Relaxed surfaces of FeOF (Pbam)

Miller indices refer to the conventional cell with roughly a = 6.6 Å, b = 13.1 Å, c = 3.0 Å. A slab's termination, or an adsorbate's site, needn't be the most stable one. Unless it was free, the lattice is the bulk crystal's, which may come from another functional.

A (120) slab (24 F, 24 Fe and 24 O atoms), relaxed in r2SCAN+U:
72
Lattice="3.0381 0 0 0 18.5844 0 0 0 29.942" pbc="T T F"
F 1.519 8.672 7.001
F 1.519 13.314 6.988
Fe 0 9.305 8.129
Fe 0 14.002 8.138
O 1.519 15.034 8.744
O 1.519 10.164 8.95
F 0 7.625 9.241
O 0 2.902 9.351
O 0 12.564 9.354
F 0 17.283 9.58
Fe 1.519 11.689 10.12
Fe 1.519 2.444 10.266
Fe 1.519 16.181 10.266
Fe 1.519 6.939 10.602
F 0 1.21 11.202
O 0 5.965 11.168
O 0 15.314 11.183
F 0 10.764 11.25
O 1.519 8.457 11.614
F 1.519 12.961 11.727
O 1.519 3.617 11.779
F 1.519 17.653 11.83
Fe 0 4.527 12.47
Fe 0 9.183 12.606
Fe 0 14.16 12.626
Fe 0 0.036 12.86
F 1.519 5.553 13.53
F 1.519 10.267 13.462
O 1.519 1.017 13.57
O 1.519 14.816 13.611
F 0 12.487 13.95
O 0 7.904 13.967
O 0 17.22 14.133
F 0 3.35 14.18
Fe 1.519 16.253 14.803
Fe 1.519 7.174 14.911
Fe 1.519 2.161 15.031
Fe 1.519 11.666 15.138
F 0 5.985 15.762
O 0 10.699 15.809
O 0 1.431 15.975
F 0 15.433 15.992
O 1.519 13.104 16.331
F 1.519 3.782 16.412
O 1.519 8.317 16.372
F 1.519 17.652 16.48
Fe 0 9.299 17.082
Fe 0 0.152 17.336
Fe 0 13.759 17.316
Fe 0 4.808 17.472
F 1.519 10.267 18.112
O 1.519 5.718 18.163
F 1.519 14.959 18.215
O 1.519 0.878 18.327
F 0 8.125 18.74
F 0 17.155 18.692
O 0 3.37 18.774
O 0 12.606 18.759
Fe 1.519 2.396 19.34
Fe 1.519 6.891 19.676
Fe 1.519 11.739 19.675
Fe 1.519 16.231 19.822
F 0 10.637 20.362
O 0 6.433 20.591
O 0 15.355 20.588
F 0 1.71 20.701
O 1.519 17.756 20.991
O 1.519 12.886 21.198
Fe 0 0.03 21.813
Fe 0 13.917 21.804
F 1.519 0.663 22.941
F 1.519 14.605 22.954

A (111) slab (32 F, 32 Fe and 32 O atoms), relaxed in r2SCAN+U:
96
Lattice="7.2435 0 0 1.2742 13.4176 0 0 0 25.819" pbc="T T F"
O 5.34 10.613 7.155
O 3.194 8.561 7.459
O 0.829 6.798 7.795
Fe 3.696 10.23 7.921
F 5.992 4.849 8.13
Fe 6.742 10.129 8.091
F 3.011 12.064 8.199
Fe 2.478 7.233 8.442
F 3.744 3.494 8.495
Fe 6.5 6.747 8.652
F 1.317 10.132 8.653
O 1.832 1.464 8.764
O 6.171 8.603 9.014
F 7.832 13.299 9.031
Fe 1.957 3.164 9.255
Fe 5.571 3.403 9.34
F 4.318 6.562 9.313
F 1.996 5.146 9.688
F 6.292 11.259 9.658
Fe 2.687 13.363 9.669
O 3.815 9.979 9.843
O 7.316 3.214 9.95
Fe 6.189 13.365 9.99
O 4.898 1.793 10.226
O 1.941 7.819 10.202
O 6.736 6.235 10.478
Fe 5.458 9.517 10.602
Fe 2.1 9.64 10.607
O 4.406 12.996 10.551
F 4.76 4.305 10.874
F 1.802 11.639 10.867
F 2.454 2.905 11.159
Fe 1.24 6.336 11.182
Fe 5.01 6.321 11.304
O 0.652 0.75 11.365
F 7.367 9.541 11.421
O 4.883 8.119 11.73
Fe 0.46 2.577 11.751
F 6.72 12.806 11.786
Fe 4.351 2.525 11.976
F 3.099 5.997 12.082
F 0.735 4.616 12.343
F 5.032 10.679 12.255
O 2.501 9.429 12.496
Fe 1.441 12.747 12.534
Fe 4.698 12.717 12.466
O 6.063 2.581 12.709
O 0.707 7.205 12.854
O 3.586 1.111 12.965
O 5.474 5.734 13.11
Fe 4.126 8.986 13.285
O 3.067 12.304 13.323
Fe 0.87 9.016 13.353
F 3.558 3.699 13.476
F 7.778 11.054 13.564
F 1.194 2.318 13.737
Fe 7.186 5.79 13.843
F 6.091 8.927 14.033
O 6.654 0.197 14.089
Fe 3.833 5.738 14.068
F 5.444 12.192 14.398
Fe 6.527 1.995 14.515
O 3.641 7.566 14.454
Fe 3.053 1.979 14.637
F 1.839 5.411 14.66
F 6.776 4.01 14.945
F 3.766 10.094 14.952
Fe 3.467 12.094 15.212
Fe 7.353 12.216 15.217
O 4.8 2.08 15.341
O 1.161 8.737 15.268
O 2.352 0.497 15.617
O 6.639 6.522 15.593
Fe 6.622 8.368 15.829
O 4.22 5.101 15.869
O 1.752 11.754 15.976
F 2.297 3.17 16.131
Fe 2.881 8.37 16.15
F 6.519 10.475 16.161
F 7.219 1.753 16.506
Fe 5.966 4.913 16.479
Fe 2.336 5.152 16.564
F 4.979 8.434 16.788
O 6.639 13.13 16.805
O 2.461 6.852 17.055
Fe 5.036 1.568 17.167
F 4.25 11.601 17.166
F 0.549 4.822 17.324
Fe 1.815 1.083 17.377
F 2.557 9.669 17.62
F 5.545 3.466 17.689
Fe 6.069 11.605 17.728
Fe 1.871 11.503 17.898
O 3.464 1.517 18.024
O 2.373 13.172 18.36
O 7.471 11.12 18.664

A (131) slab (40 F, 40 Fe and 40 O atoms), relaxed in r2SCAN+U:
120
Lattice="7.2435 0 0 -3.4208 15.5204 0 0 0 26.696" pbc="T T F"
F -1.721 15.348 6.996
O 4.316 1.404 7.403
F 6.244 3.471 7.795
F 1.239 4.932 7.921
Fe 0.519 15.256 7.998
Fe -3.223 15.296 8.057
O 3.353 6.751 8.248
F -0.249 13.464 8.216
O 2.305 14.585 8.319
Fe 4.467 2.894 8.399
O -1.53 8.467 8.496
Fe 0.857 3.212 8.613
O 0.183 1.388 8.893
O 0.469 10.541 8.934
Fe 4.991 6.914 9.021
O 2.601 2.754 9.097
Fe 1.785 6.588 9.087
F 2.924 11.842 9.183
F -2.643 14.013 9.395
F 4.556 4.616 9.491
Fe -1.124 9.894 9.509
Fe 2.051 10.122 9.611
F -0.352 6.111 9.664
O -0.245 15.495 9.719
O 1.566 8.239 10.005
F 4.984 2.034 10.111
Fe 2.606 13.6 10.057
Fe -0.711 13.638 10.178
F 3.951 9.651 10.256
F 0.044 3.478 10.354
F -1.581 11.773 10.44
Fe 2.98 1.596 10.641
O 2.039 5.415 10.598
Fe 6.869 1.412 10.771
O 0.949 13.032 10.768
O 4.491 6.949 10.892
O 2.738 15.207 11.123
Fe 3.77 5.245 11.311
O -0.879 9.129 11.271
Fe 0.341 5.227 11.449
O 1.331 1.226 11.495
F 1.633 10.409 11.544
F 3.302 12.547 11.729
F 3.283 3.235 11.837
Fe 0.805 8.48 11.758
Fe 4.657 8.536 11.881
O -1.489 13.936 11.933
F 5.64 4.626 12.033
F 3.72 0.598 12.364
O 0.228 6.787 12.431
Fe -2.034 12.173 12.511
Fe 1.332 12.238 12.5
F 6.07 1.946 12.553
F 2.675 8.185 12.62
Fe 1.799 0.006 12.925
O 0.769 4.036 12.935
F 4.351 10.328 12.864
Fe 2.219 15.45 12.997
O -0.354 11.577 13.093
O 3.248 5.477 13.175
O 1.447 13.802 13.521
O 5.049 7.701 13.603
Fe 2.476 3.828 13.699
Fe 6.317 3.752 13.771
F 0.344 8.951 13.832
O -3.318 15.243 13.761
F 2.045 1.813 14.143
F 2.02 11.094 14.076
Fe 3.363 7.04 14.196
Fe -0.515 7.106 14.185
F 4.395 3.161 14.332
O 4.467 12.492 14.265
F -0.945 14.653 14.663
O -1.059 5.343 14.763
Fe 0.038 10.742 14.815
F 4.833 0.523 14.859
Fe 3.89 10.799 14.938
F 1.393 6.732 14.967
O -0.459 2.533 15.201
F 3.062 8.869 15.152
Fe -2.89 14.052 15.247
O -1.67 10.15 15.425
Fe 0.925 14.033 15.385
O 1.957 4.072 15.573
O 0.204 12.33 15.804
Fe 1.246 2.346 15.925
O 3.746 6.247 15.928
Fe 5.136 2.163 16.055
O 2.656 13.864 16.098
F 0.828 0.28 16.342
F -0.967 7.506 16.256
F 0.744 9.628 16.44
Fe 5.406 5.641 16.518
F 3.132 1.724 16.585
Fe 2.089 5.679 16.639
O 3.129 11.04 16.691
O 4.94 3.784 16.977
F -2.197 13.167 17.032
Fe 2.644 9.157 17.085
Fe -1.424 9.385 17.187
F 0.139 14.662 17.205
F 0.095 5.266 17.301
F 1.771 7.436 17.513
O 5.515 1.005 17.599
Fe 2.91 12.691 17.609
Fe -0.296 12.365 17.675
O 0.689 2.37 17.803
O 4.226 8.737 17.762
Fe 0.015 0.547 18.083
O -1.019 10.812 18.2
Fe 3.649 0.864 18.297
O 2.39 4.694 18.377
O 1.342 12.528 18.448
F 4.944 5.815 18.48
Fe 0.675 3.983 18.639
Fe 4.176 4.023 18.698
F 3.456 14.347 18.775
F 1.871 0.287 18.901
O 3.799 2.355 19.293
F -0.827 3.931 19.7
